Relaxed structures: Pnma Nb2C(100) on Pnma TiSi(110)

5 cells of Nb2C(100) on 2 of TiSi(110), with [001] along [001]; the film is strained by +0.5% and −3.6% in the plane and +1.1% along its normal. The learned potential PET-MAD placed the film on the substrate, for up to three pairs of terminations. DFT then relaxed up to 6 Å on each side of the interface, with the rest of the substrate held and the rest of the film rigid, and the same atoms of each slab alone.

The interface (30 C, 60 Nb, 32 Si and 32 Ti atoms), relaxed in r2SCAN+rVV10:
154
Lattice="4.9881 0 0 0 14.8865 0 0 0 43.2" pbc="T T F"
Ti 1.946 5.649 7.4
Ti 1.946 13.092 7.4
Si 4.44 4.837 7.471
Si 4.44 12.28 7.471
Si 1.782 0.674 7.696
Si 1.782 8.117 7.696
Ti 4.365 7.326 8.35
Ti 4.365 14.769 8.35
Ti 0.637 2.788 8.777
Ti 0.637 10.232 8.777
Si 3.182 2.089 8.946
Si 3.182 9.532 8.946
Si 0.682 5.229 9.46
Si 0.682 12.672 9.46
Ti 3.116 4.489 9.833
Ti 3.116 11.932 9.833
Ti 1.85 7.371 10.278
Ti 1.85 14.814 10.278
Si 4.242 6.614 10.741
Si 4.242 14.057 10.741
Si 1.804 2.362 10.975
Si 1.804 9.805 10.975
Ti 4.354 1.622 11.379
Ti 4.354 9.065 11.379
Ti 0.635 4.475 11.886
Ti 0.635 11.918 11.886
Si 3.214 3.738 12.282
Si 3.214 11.181 12.282
Si 0.722 6.939 12.552
Si 0.722 14.382 12.552
Ti 3.133 6.191 12.97
Ti 3.133 13.634 12.97
Ti 1.855 1.627 13.44
Ti 1.855 9.07 13.44
Si 4.257 0.872 13.845
Si 4.262 8.307 13.864
Si 1.784 4.123 14.136
Si 1.755 11.554 14.089
Ti 4.343 10.796 14.545
Ti 4.351 3.348 14.566
Ti 0.651 6.223 15.1
Ti 0.589 13.634 15.052
Si 3.138 12.912 15.433
Si 3.206 5.474 15.511
Si 0.69 1.222 15.691
Si 0.718 8.698 15.685
Ti 3.077 0.44 16.113
Ti 3.136 7.938 16.198
Ti 1.896 10.787 16.43
Ti 1.837 3.362 16.53
Si 4.169 2.538 17.004
Si 4.283 10.086 17.055
Si 1.741 13.158 17.471
Si 1.807 5.758 17.555
Ti 4.241 12.574 17.656
Ti 4.383 4.985 17.763
Ti 0.331 0.306 18.05
Ti 0.741 8.118 18.077
Si 0.784 2.752 18.689
Si 0.939 10.804 18.678
Si 3.227 7.127 18.811
Ti 3.201 2.227 19.407
Ti 3.365 9.578 19.511
Si 3.128 14.463 19.648
Nb 0.362 12.853 20.368
Nb 0.325 6.947 20.53
Nb 0.662 0.97 20.673
Nb 0.475 4.068 20.738
Nb 0.74 9.86 20.93
C 4.21 11.358 21.34
C 4.213 2.481 21.352
C 4.09 5.478 21.417
C 4.172 8.451 21.403
C 4.262 14.336 21.404
Nb 2.833 6.98 22.142
Nb 2.908 12.836 22.125
Nb 2.916 3.936 22.241
Nb 3.01 0.952 22.271
Nb 3.01 9.929 22.426
Nb 0.426 2.445 23.323
Nb 0.411 5.449 23.347
Nb 0.443 14.345 23.32
Nb 0.403 8.399 23.376
Nb 0.438 11.412 23.358
C 1.736 0.96 24.169
C 1.713 3.946 24.172
C 1.736 6.916 24.166
C 1.711 9.899 24.23
C 1.765 12.877 24.154
Nb 3.011 2.46 25.041
Nb 3.004 5.435 25.028
Nb 3.03 14.359 25.025
Nb 3.01 8.386 25.06
Nb 3.025 11.399 25.061
Nb 0.56 0.962 26.076
Nb 0.56 3.94 26.076
Nb 0.56 6.917 26.076
Nb 0.56 9.894 26.076
Nb 0.56 12.872 26.076
C 1.844 2.456 26.939
C 1.844 5.433 26.939
C 1.844 8.411 26.939
C 1.844 11.388 26.939
C 1.844 14.365 26.939
Nb 3.125 0.967 27.82
Nb 3.125 3.944 27.82
Nb 3.125 6.921 27.82
Nb 3.125 9.899 27.82
Nb 3.125 12.876 27.82
Nb 0.633 2.459 28.851
Nb 0.633 5.436 28.851
Nb 0.633 8.414 28.851
Nb 0.633 11.391 28.851
Nb 0.633 14.368 28.851
C 4.341 0.967 29.733
C 4.341 3.945 29.733
C 4.341 6.922 29.733
C 4.341 9.899 29.733
C 4.341 12.877 29.733
Nb 3.056 2.446 30.596
Nb 3.056 5.424 30.596
Nb 3.056 8.401 30.596
Nb 3.056 11.378 30.596
Nb 3.056 14.356 30.596
Nb 0.546 0.962 31.622
Nb 0.546 3.939 31.622
Nb 0.546 6.916 31.622
Nb 0.546 9.894 31.622
Nb 0.546 12.871 31.622
C 4.254 2.45 32.461
C 4.254 5.428 32.461
C 4.254 8.405 32.461
C 4.254 11.382 32.461
C 4.254 14.36 32.461
Nb 2.958 0.961 33.303
Nb 2.958 3.938 33.303
Nb 2.958 6.915 33.303
Nb 2.958 9.893 33.303
Nb 2.958 12.87 33.303
Nb 0.415 2.45 34.402
Nb 0.415 5.427 34.402
Nb 0.415 8.404 34.402
Nb 0.415 11.382 34.402
Nb 0.415 14.359 34.402
C 1.692 0.961 35.276
C 1.692 3.939 35.276
C 1.692 6.916 35.276
C 1.692 9.893 35.276
C 1.692 12.871 35.276
Nb 2.984 2.449 35.864
Nb 2.984 5.426 35.864
Nb 2.984 8.403 35.864
Nb 2.984 11.381 35.864
Nb 2.984 14.358 35.864

The strained slab of Pnma Nb2C(100) alone (30 C and 60 Nb atoms), relaxed in r2SCAN+rVV10:
90
Lattice="4.9881 0 0 0 14.8865 0 0 0 28.8" pbc="T T F"
Nb 0.42 0.935 6.806
Nb 0.42 3.912 6.806
Nb 0.42 6.889 6.806
Nb 0.42 9.867 6.806
Nb 0.42 12.844 6.806
C 4.106 2.423 7.409
C 4.106 5.401 7.409
C 4.106 8.378 7.409
C 4.106 11.355 7.409
C 4.106 14.333 7.409
Nb 2.846 0.935 8.291
Nb 2.846 3.912 8.291
Nb 2.846 6.889 8.291
Nb 2.846 9.867 8.291
Nb 2.846 12.844 8.291
Nb 0.359 2.424 9.408
Nb 0.359 5.401 9.408
Nb 0.359 8.379 9.408
Nb 0.359 11.356 9.408
Nb 0.359 14.333 9.408
C 1.668 0.935 10.246
C 1.668 3.913 10.246
C 1.668 6.89 10.246
C 1.668 9.867 10.246
C 1.668 12.845 10.246
Nb 2.951 2.424 11.1
Nb 2.951 5.402 11.1
Nb 2.951 8.379 11.1
Nb 2.951 11.356 11.1
Nb 2.951 14.334 11.1
Nb 0.502 0.933 12.14
Nb 0.502 3.911 12.14
Nb 0.502 6.888 12.14
Nb 0.502 9.865 12.14
Nb 0.502 12.843 12.14
C 1.786 2.427 13.003
C 1.786 5.404 13.003
C 1.786 8.381 13.003
C 1.786 11.359 13.003
C 1.786 14.336 13.003
Nb 3.067 0.938 13.884
Nb 3.067 3.915 13.884
Nb 3.067 6.892 13.884
Nb 3.067 9.87 13.884
Nb 3.067 12.847 13.884
Nb 0.575 2.43 14.915
Nb 0.575 5.407 14.915
Nb 0.575 8.384 14.915
Nb 0.575 11.362 14.915
Nb 0.575 14.339 14.915
C 4.283 0.938 15.797
C 4.283 3.915 15.797
C 4.283 6.893 15.797
C 4.283 9.87 15.797
C 4.283 12.847 15.797
Nb 2.998 2.417 16.66
Nb 2.998 5.395 16.66
Nb 2.998 8.372 16.66
Nb 2.998 11.349 16.66
Nb 2.998 14.327 16.66
Nb 0.487 0.932 17.686
Nb 0.487 3.91 17.686
Nb 0.487 6.887 17.686
Nb 0.487 9.864 17.686
Nb 0.487 12.842 17.686
C 4.196 2.421 18.525
C 4.196 5.399 18.525
C 4.196 8.376 18.525
C 4.196 11.353 18.525
C 4.196 14.331 18.525
Nb 2.9 0.931 19.367
Nb 2.9 3.909 19.367
Nb 2.9 6.886 19.367
Nb 2.9 9.863 19.367
Nb 2.9 12.841 19.367
Nb 0.357 2.421 20.466
Nb 0.357 5.398 20.466
Nb 0.357 8.375 20.466
Nb 0.357 11.352 20.466
Nb 0.357 14.33 20.466
C 1.634 0.932 21.34
C 1.634 3.91 21.34
C 1.634 6.887 21.34
C 1.634 9.864 21.34
C 1.634 12.842 21.34
Nb 2.926 2.419 21.928
Nb 2.926 5.397 21.928
Nb 2.926 8.374 21.928
Nb 2.926 11.351 21.928
Nb 2.926 14.329 21.928

The interface (30 C, 60 Nb, 32 Si and 32 Ti atoms), relaxed in r2SCAN+rVV10:
154
Lattice="4.9881 0 0 0 14.8865 0 0 0 43.2" pbc="T T F"
Ti 1.946 5.649 7.431
Ti 1.946 13.092 7.431
Si 4.44 4.837 7.502
Si 4.44 12.28 7.502
Si 1.782 0.674 7.726
Si 1.782 8.117 7.726
Ti 4.365 7.326 8.38
Ti 4.365 14.769 8.38
Ti 0.637 2.788 8.807
Ti 0.637 10.232 8.807
Si 3.182 2.089 8.977
Si 3.182 9.532 8.977
Si 0.682 5.229 9.49
Si 0.682 12.672 9.49
Ti 3.116 4.489 9.864
Ti 3.116 11.932 9.864
Ti 1.85 7.371 10.309
Ti 1.85 14.814 10.309
Si 4.242 6.614 10.772
Si 4.242 14.057 10.772
Si 1.804 2.362 11.005
Si 1.804 9.805 11.005
Ti 4.354 1.622 11.41
Ti 4.354 9.065 11.41
Ti 0.635 4.475 11.916
Ti 0.635 11.918 11.916
Si 3.214 3.738 12.313
Si 3.214 11.181 12.313
Si 0.722 6.939 12.583
Si 0.722 14.382 12.583
Ti 3.133 6.191 13
Ti 3.133 13.634 13
Ti 1.855 1.627 13.471
Ti 1.855 9.07 13.471
Si 4.26 0.861 13.901
Si 4.26 8.326 13.871
Si 1.752 4.111 14.13
Si 1.805 11.576 14.179
Ti 4.336 3.359 14.573
Ti 4.374 10.81 14.595
Ti 0.583 6.201 15.081
Ti 0.679 13.676 15.143
Si 3.134 5.462 15.488
Si 3.24 12.924 15.563
Si 0.709 1.268 15.716
Si 0.717 8.687 15.7
Ti 3.103 7.885 16.121
Ti 3.147 0.499 16.262
Ti 1.822 3.362 16.491
Ti 1.877 10.824 16.588
Si 4.203 2.691 17.05
Si 4.211 9.987 17.033
Si 1.708 5.727 17.477
Si 1.893 13.269 17.649
Ti 4.18 5.253 17.808
Ti 4.474 12.44 17.822
Ti 0.495 7.803 18.047
Ti 0.752 0.751 18.11
Si 0.671 3.362 18.707
Si 0.819 10.213 18.722
Si 3.482 14.557 18.918
Ti 3.127 2.119 19.514
Ti 3.355 9.672 19.461
Si 3.859 6.997 19.931
Nb 1.277 5.481 20.358
Nb 1.237 14.412 20.532
Nb 1.04 8.496 20.72
Nb 1.139 11.523 20.759
Nb 0.867 2.467 20.946
C 2.389 1.046 21.444
C 2.396 3.96 21.393
C 2.428 6.952 21.392
C 2.447 9.981 21.445
C 2.448 12.965 21.484
Nb 3.726 5.418 22.207
Nb 3.732 14.461 22.209
Nb 3.684 8.463 22.309
Nb 3.731 11.464 22.27
Nb 3.63 2.512 22.418
Nb 1.29 6.956 23.342
Nb 1.242 1.002 23.407
Nb 1.233 4.022 23.383
Nb 1.277 9.95 23.377
Nb 1.284 12.945 23.374
C 2.605 5.489 24.167
C 2.567 8.45 24.215
C 2.6 11.448 24.193
C 2.614 14.412 24.184
C 2.52 2.511 24.25
Nb 3.884 6.964 25.04
Nb 3.854 1.011 25.091
Nb 3.856 4.006 25.082
Nb 3.865 9.947 25.074
Nb 3.884 12.932 25.052
Nb 1.371 2.501 26.114
Nb 1.371 5.478 26.114
Nb 1.371 8.455 26.114
Nb 1.371 11.433 26.114
Nb 1.371 14.41 26.114
C 0.09 1.016 26.995
C 0.09 3.993 26.995
C 0.09 6.97 26.995
C 0.09 9.947 26.995
C 0.09 12.925 26.995
Nb 3.793 2.511 27.856
Nb 3.793 5.488 27.856
Nb 3.793 8.465 27.856
Nb 3.793 11.443 27.856
Nb 3.793 14.42 27.856
Nb 1.276 1.035 28.873
Nb 1.276 4.012 28.873
Nb 1.276 6.989 28.873
Nb 1.276 9.966 28.873
Nb 1.276 12.944 28.873
C 4.98 2.528 29.736
C 4.98 5.505 29.736
C 4.98 8.483 29.736
C 4.98 11.46 29.736
C 4.98 14.437 29.736
Nb 3.7 1.039 30.617
Nb 3.7 4.016 30.617
Nb 3.7 6.994 30.617
Nb 3.7 9.971 30.617
Nb 3.7 12.948 30.617
Nb 1.206 2.528 31.649
Nb 1.206 5.505 31.649
Nb 1.206 8.482 31.649
Nb 1.206 11.46 31.649
Nb 1.206 14.437 31.649
C 2.48 1.039 32.529
C 2.48 4.016 32.529
C 2.48 6.994 32.529
C 2.48 9.971 32.529
C 2.48 12.948 32.529
Nb 3.816 2.528 33.326
Nb 3.816 5.505 33.326
Nb 3.816 8.483 33.326
Nb 3.816 11.46 33.326
Nb 3.816 14.437 33.326
Nb 1.353 1.037 34.424
Nb 1.353 4.014 34.424
Nb 1.353 6.992 34.424
Nb 1.353 9.969 34.424
Nb 1.353 12.946 34.424
C 2.619 2.527 35.293
C 2.619 5.504 35.293
C 2.619 8.481 35.293
C 2.619 11.459 35.293
C 2.619 14.436 35.293
Nb 3.915 1.039 35.904
Nb 3.915 4.016 35.904
Nb 3.915 6.994 35.904
Nb 3.915 9.971 35.904
Nb 3.915 12.948 35.904

The strained slab of Pnma Nb2C(100) alone (30 C and 60 Nb atoms), relaxed in r2SCAN+rVV10:
90
Lattice="4.9881 0 0 0 14.8865 0 0 0 28.8" pbc="T T F"
Nb 1.096 2.378 6.83
Nb 1.096 5.356 6.83
Nb 1.097 8.333 6.829
Nb 1.097 11.31 6.829
Nb 1.097 14.287 6.829
C 2.403 0.89 7.423
C 2.402 3.867 7.423
C 2.403 6.845 7.423
C 2.404 9.822 7.423
C 2.404 12.799 7.423
Nb 3.656 2.379 8.32
Nb 3.656 5.356 8.32
Nb 3.657 8.333 8.32
Nb 3.657 11.311 8.32
Nb 3.657 14.288 8.32
Nb 1.227 0.889 9.419
Nb 1.227 3.867 9.419
Nb 1.227 6.844 9.419
Nb 1.228 9.821 9.419
Nb 1.228 12.799 9.419
C 2.559 2.379 10.243
C 2.559 5.356 10.243
C 2.559 8.333 10.243
C 2.559 11.311 10.243
C 2.559 14.288 10.243
Nb 3.842 0.891 11.109
Nb 3.842 3.868 11.109
Nb 3.842 6.846 11.109
Nb 3.843 9.823 11.109
Nb 3.843 12.8 11.109
Nb 1.346 2.377 12.149
Nb 1.346 5.354 12.149
Nb 1.346 8.332 12.149
Nb 1.346 11.309 12.149
Nb 1.346 14.286 12.149
C 0.065 0.892 13.03
C 0.065 3.869 13.03
C 0.065 6.846 13.03
C 0.065 9.824 13.03
C 0.065 12.801 13.03
Nb 3.768 2.387 13.892
Nb 3.768 5.364 13.892
Nb 3.768 8.341 13.892
Nb 3.768 11.319 13.892
Nb 3.768 14.296 13.892
Nb 1.251 0.911 14.909
Nb 1.251 3.888 14.909
Nb 1.251 6.865 14.909
Nb 1.251 9.843 14.909
Nb 1.251 12.82 14.909
C 4.955 2.404 15.772
C 4.955 5.382 15.772
C 4.955 8.359 15.772
C 4.955 11.336 15.772
C 4.955 14.314 15.772
Nb 3.674 0.915 16.653
Nb 3.674 3.892 16.653
Nb 3.674 6.87 16.653
Nb 3.674 9.847 16.653
Nb 3.674 12.824 16.653
Nb 1.181 2.404 17.684
Nb 1.181 5.381 17.684
Nb 1.181 8.358 17.684
Nb 1.181 11.336 17.684
Nb 1.181 14.313 17.684
C 2.455 0.915 18.564
C 2.455 3.893 18.564
C 2.455 6.87 18.564
C 2.455 9.847 18.564
C 2.455 12.824 18.564
Nb 3.791 2.404 19.361
Nb 3.791 5.382 19.361
Nb 3.791 8.359 19.361
Nb 3.791 11.336 19.361
Nb 3.791 14.314 19.361
Nb 1.328 0.913 20.46
Nb 1.328 3.891 20.46
Nb 1.328 6.868 20.46
Nb 1.328 9.845 20.46
Nb 1.328 12.823 20.46
C 2.594 2.403 21.329
C 2.594 5.38 21.329
C 2.594 8.357 21.329
C 2.594 11.335 21.329
C 2.594 14.312 21.329
Nb 3.89 0.915 21.939
Nb 3.89 3.893 21.939
Nb 3.89 6.87 21.939
Nb 3.89 9.847 21.939
Nb 3.89 12.825 21.939

The interface (30 C, 60 Nb, 32 Si and 32 Ti atoms), relaxed in r2SCAN+rVV10:
154
Lattice="4.9881 0 0 0 14.8865 0 0 0 43.2" pbc="T T F"
Si 1.836 0.611 7.332
Si 1.836 8.054 7.332
Ti 4.349 0.014 7.949
Ti 4.349 7.457 7.949
Ti 0.602 2.746 8.45
Ti 0.602 10.189 8.45
Si 3.133 2.145 8.532
Si 3.133 9.588 8.532
Si 0.633 5.261 8.803
Si 0.633 12.705 8.803
Ti 3.092 4.509 9.461
Ti 3.092 11.953 9.461
Ti 1.853 7.362 9.86
Ti 1.853 14.805 9.86
Si 4.268 6.593 10.279
Si 4.268 14.037 10.279
Si 1.816 2.371 10.583
Si 1.816 9.814 10.583
Ti 4.36 1.622 10.957
Ti 4.36 9.065 10.957
Ti 0.645 4.509 11.399
Ti 0.645 11.952 11.399
Si 3.232 3.751 11.865
Si 3.232 11.195 11.865
Si 0.725 6.955 12.132
Si 0.725 14.399 12.132
Ti 3.129 6.202 12.552
Ti 3.129 13.646 12.552
Ti 1.855 1.627 13.004
Ti 1.855 9.07 13.004
Si 4.266 0.879 13.421
Si 4.266 8.322 13.421
Si 1.772 4.101 13.7
Si 1.772 11.544 13.7
Ti 4.349 3.353 14.117
Ti 4.349 10.796 14.117
Ti 0.636 6.23 14.517
Ti 0.651 13.679 14.58
Si 3.254 5.468 14.973
Si 3.237 12.919 15.022
Si 0.706 1.269 15.293
Si 0.709 8.698 15.274
Ti 3.121 0.499 15.732
Ti 3.125 7.939 15.694
Ti 1.845 3.393 16.185
Ti 1.832 10.84 16.151
Si 4.206 10.051 16.597
Si 4.232 2.596 16.703
Si 1.774 5.908 16.689
Si 1.809 13.348 16.826
Ti 4.371 5.099 17.277
Ti 4.345 12.564 17.367
Ti 0.604 0.467 17.699
Ti 0.626 7.913 17.678
Si 3.161 7.151 18.267
Si 0.715 10.324 18.348
Si 3.128 14.746 18.43
Si 0.807 2.846 18.518
Ti 1.753 5.116 18.913
Ti 3.168 9.482 19.056
Ti 1.916 12.359 19.098
Ti 3.307 2.612 19.372
Si 3.979 5.421 20.029
Si 4.109 11.648 19.963
Nb 1.209 1.052 20.514
Nb 1.032 7.153 20.569
Nb 0.93 10.053 20.807
Nb 0.866 3.89 20.94
Nb 0.788 13.212 21.05
C 2.279 5.57 21.257
C 2.408 2.527 21.447
C 2.364 8.602 21.355
C 2.193 11.625 21.412
C 2.338 14.575 21.633
Nb 3.588 7.081 22.216
Nb 3.704 1.106 22.253
Nb 3.541 10.098 22.317
Nb 3.491 4.1 22.395
Nb 3.47 13.015 22.429
Nb 1.088 2.598 23.421
Nb 1.088 5.608 23.382
Nb 1.076 8.558 23.387
Nb 1.063 11.535 23.475
Nb 1.069 14.545 23.49
C 4.752 7.082 24.22
C 4.74 1.133 24.274
C 4.78 4.107 24.252
C 4.743 10.04 24.255
C 4.745 13.036 24.3
Nb 3.475 2.614 25.122
Nb 3.478 5.602 25.104
Nb 3.471 8.556 25.098
Nb 3.462 11.534 25.147
Nb 3.462 14.536 25.146
Nb 0.936 1.123 26.155
Nb 0.936 4.1 26.155
Nb 0.936 7.077 26.155
Nb 0.936 10.055 26.155
Nb 0.936 13.032 26.155
C 4.64 2.616 27.018
C 4.64 5.594 27.018
C 4.64 8.571 27.018
C 4.64 11.548 27.018
C 4.64 14.525 27.018
Nb 3.36 1.127 27.899
Nb 3.36 4.104 27.899
Nb 3.36 7.082 27.899
Nb 3.36 10.059 27.899
Nb 3.36 13.036 27.899
Nb 0.863 2.619 28.93
Nb 0.863 5.597 28.93
Nb 0.863 8.574 28.93
Nb 0.863 11.551 28.93
Nb 0.863 14.529 28.93
C 2.143 1.127 29.812
C 2.143 4.105 29.812
C 2.143 7.082 29.812
C 2.143 10.059 29.812
C 2.143 13.037 29.812
Nb 3.428 2.607 30.675
Nb 3.428 5.584 30.675
Nb 3.428 8.561 30.675
Nb 3.428 11.539 30.675
Nb 3.428 14.516 30.675
Nb 0.951 1.122 31.701
Nb 0.951 4.099 31.701
Nb 0.951 7.076 31.701
Nb 0.951 10.054 31.701
Nb 0.951 13.031 31.701
C 2.23 2.611 32.54
C 2.23 5.588 32.54
C 2.23 8.565 32.54
C 2.23 11.543 32.54
C 2.23 14.52 32.54
Nb 3.526 1.121 33.382
Nb 3.526 4.098 33.382
Nb 3.526 7.076 33.382
Nb 3.526 10.053 33.382
Nb 3.526 13.03 33.382
Nb 1.081 2.61 34.481
Nb 1.081 5.587 34.481
Nb 1.081 8.565 34.481
Nb 1.081 11.542 34.481
Nb 1.081 14.519 34.481
C 4.792 1.122 35.355
C 4.792 4.099 35.355
C 4.792 7.076 35.355
C 4.792 10.054 35.355
C 4.792 13.031 35.355
Nb 3.5 2.609 35.943
Nb 3.5 5.586 35.943
Nb 3.5 8.563 35.943
Nb 3.5 11.541 35.943
Nb 3.5 14.518 35.943
